Relaxed structures: Im-3m Mo(111) on P63/mmc Co(0001)

1 cell of Mo(111) on 3 of Co(0001), with [1-10] along [1-100]; the film is strained by −4.1% and −4.1% in the plane and +3.9% along its normal. The learned potential PET-MAD placed the film on the substrate, for up to three pairs of terminations. DFT then relaxed up to 6 Å on each side of the interface, with the rest of the substrate held and the rest of the film rigid, and the same atoms of each slab alone.

The strained slab of Im-3m Mo(111) alone (Mo13), relaxed in r2SCAN+rVV10:
13
Lattice="0 4.2717 0 -3.6994 -2.1358 0 0 0 24" pbc="T T F"
Mo -2.463 -0.006 6.558
Mo -1.231 2.128 7.328
Mo -3.69 2.14 8.13
Mo -2.464 -0.008 9.14
Mo -1.229 2.131 10.066
Mo -3.695 2.132 11.048
Mo -2.467 -0.012 11.996
Mo -1.234 2.123 12.976
Mo -0.001 4.259 13.896
Mo -2.466 -0.014 14.847
Mo -1.232 2.122 15.844
Mo -3.698 2.12 16.68
Mo -2.461 -0.017 17.441
